Relaxed surfaces of Y3GaN (Pm-3m)

Miller indices refer to the conventional cell with roughly a = 4.7 Å. A slab's termination, or an adsorbate's site, needn't be the most stable one. Unless it was free, the lattice is the bulk crystal's, which may come from another functional.

A (100) slab (3 Ga, 3 N and 9 Y atoms), relaxed in r2SCAN with the first 5 atoms held:
15
Lattice="4.7366 0 0 0 4.7366 0 0 0 27.1415" pbc="T T F"
Ga 0 0 12.387
Y 2.368 2.368 12.387
Y 2.368 0 14.755
Y 0 2.368 14.755
N 2.368 2.368 14.755
Y 2.368 2.368 7.635
Ga 0 0 8.029
Y 2.368 0 9.991
Y 0 2.368 9.991
N 2.368 2.368 9.964
Ga 0 0 17.149
Y 2.368 2.368 17.134
N 2.368 2.368 19.449
Y 2.368 0 19.584
Y 0 2.368 19.584

A (110) slab (5 Ga, 5 N and 15 Y atoms), relaxed in r2SCAN:
25
Lattice="4.7366 0 0 0 6.6986 0 0 0 32.0464" pbc="T T F"
Y 2.368 1.994 7.994
Y 0 6.543 9.164
N 2.368 0.145 9.277
Ga 0 3.157 9.547
Y 2.368 4.794 10.716
Y 2.368 1.47 11.188
Y 0 3.398 12.68
N 2.368 3.37 12.656
Ga 0 6.688 12.703
Y 2.368 5.127 14.27
Y 2.368 1.783 14.417
Y 0 0.022 16.023
N 2.368 0.033 16.023
Ga 0 3.392 16.023
Y 2.368 1.783 17.629
Y 2.368 5.127 17.776
Ga 0 6.688 19.343
Y 0 3.398 19.366
N 2.368 3.37 19.391
Y 2.368 1.47 20.859
Y 2.368 4.794 21.33
Ga 0 3.157 22.499
N 2.368 0.145 22.77
Y 0 6.543 22.882
Y 2.368 1.994 24.053

A (210) slab (12 Ga, 12 N and 36 Y atoms), relaxed in r2SCAN:
60
Lattice="9.4732 0 0 0 10.5913 0 0 0 28.0096" pbc="T T F"
Y 1.821 0.981 7.699
Ga 9.466 6.23 8.067
Y 9.211 9.2 8.222
Y 2.366 4.23 8.721
N 2.369 9.73 8.711
Y 7.286 3.997 8.785
Y 4.828 9.925 8.771
N 7.064 9.463 8.858
Y 2.436 7.487 9.524
Y 6.97 7.365 9.658
Ga 4.701 2.219 9.912
Ga 0.115 2.216 10.027
Y 7.397 0.173 10.66
N 7.117 5.212 10.756
N 2.408 5.323 10.766
Y 0.034 5.379 10.807
Y 4.756 5.197 10.905
Y 2.161 10.566 10.87
Ga 4.721 8.493 11.809
Y 2.352 3.196 11.945
Ga 0.012 8.475 11.924
Y 7.208 3.201 12.024
Y 4.773 1.007 12.812
Y 2.323 6.486 12.838
Y 7.216 6.367 12.892
N 2.401 1.062 13.001
N 7.15 1.054 12.963
Y 0.04 1.095 13.167
Y 7.161 9.494 13.883
Ga 4.782 4.215 13.98
Ga 0.046 4.258 14.03
Y 2.424 9.571 14.127
Y 4.776 7.378 14.843
N 2.413 7.419 15.047
N 7.137 7.411 15.008
Y 2.479 2.107 15.118
Y 7.06 1.987 15.172
Y 0.037 7.466 15.198
Y 2.471 5.272 15.986
Y 7.089 5.277 16.065
Ga 4.748 10.59 16.086
Ga 9.457 10.572 16.2
Y 0.019 3.276 17.104
Y 6.897 8.498 17.14
Y 4.771 3.094 17.202
N 7.145 3.15 17.244
N 2.381 3.261 17.254
Y 2.66 8.3 17.35
Ga 4.852 6.257 17.983
Ga 9.437 6.254 18.097
Y 2.233 1.108 18.351
Y 7.172 0.986 18.485
Y 2.549 4.476 19.224
Y 0.092 9.14 19.239
N 2.328 9.601 19.152
Y 7.102 4.244 19.289
N 7.105 9.334 19.299
Y 4.474 9.865 19.788
Ga 4.73 2.243 19.942
Y 6.558 7.492 20.31

A (310) slab (7 Ga, 7 N and 21 Y atoms), relaxed in r2SCAN with the first 15 atoms held:
35
Lattice="4.7366 0 0 0 14.9784 0 0 0 26.5338" pbc="T T F"
Ga 0 1.498 11.395
Y 0 8.987 11.395
N 2.368 8.987 11.395
Y 2.368 6.74 12.144
Y 2.368 14.229 12.144
Y 0 4.494 12.892
N 2.368 4.494 12.892
Ga 0 11.983 12.892
Y 2.368 2.247 13.641
Y 2.368 9.736 13.641
Y 0 0 14.39
N 2.368 0 14.39
Ga 0 7.489 14.39
Y 2.368 5.242 15.139
Y 2.368 12.732 15.139
Y 2.368 12.335 7.75
Ga 0 10.586 8.753
Y 2.368 0.648 9.088
Y 2.368 8.245 9.148
N 2.368 13.491 9.82
Y 0 13.431 9.92
Ga 0 6.137 10.234
Y 2.368 3.942 10.55
Y 2.368 11.243 10.762
Ga 0 3.047 15.835
N 2.368 10.431 15.822
Y 0 10.618 16.164
Y 2.368 0.656 16.704
Y 2.368 8.279 16.707
Ga 0 13.691 17.012
N 2.368 6.001 17.307
Y 0 6.043 17.443
Y 2.368 3.738 18.223
N 2.368 1.607 18.746
Y 0 1.307 18.925
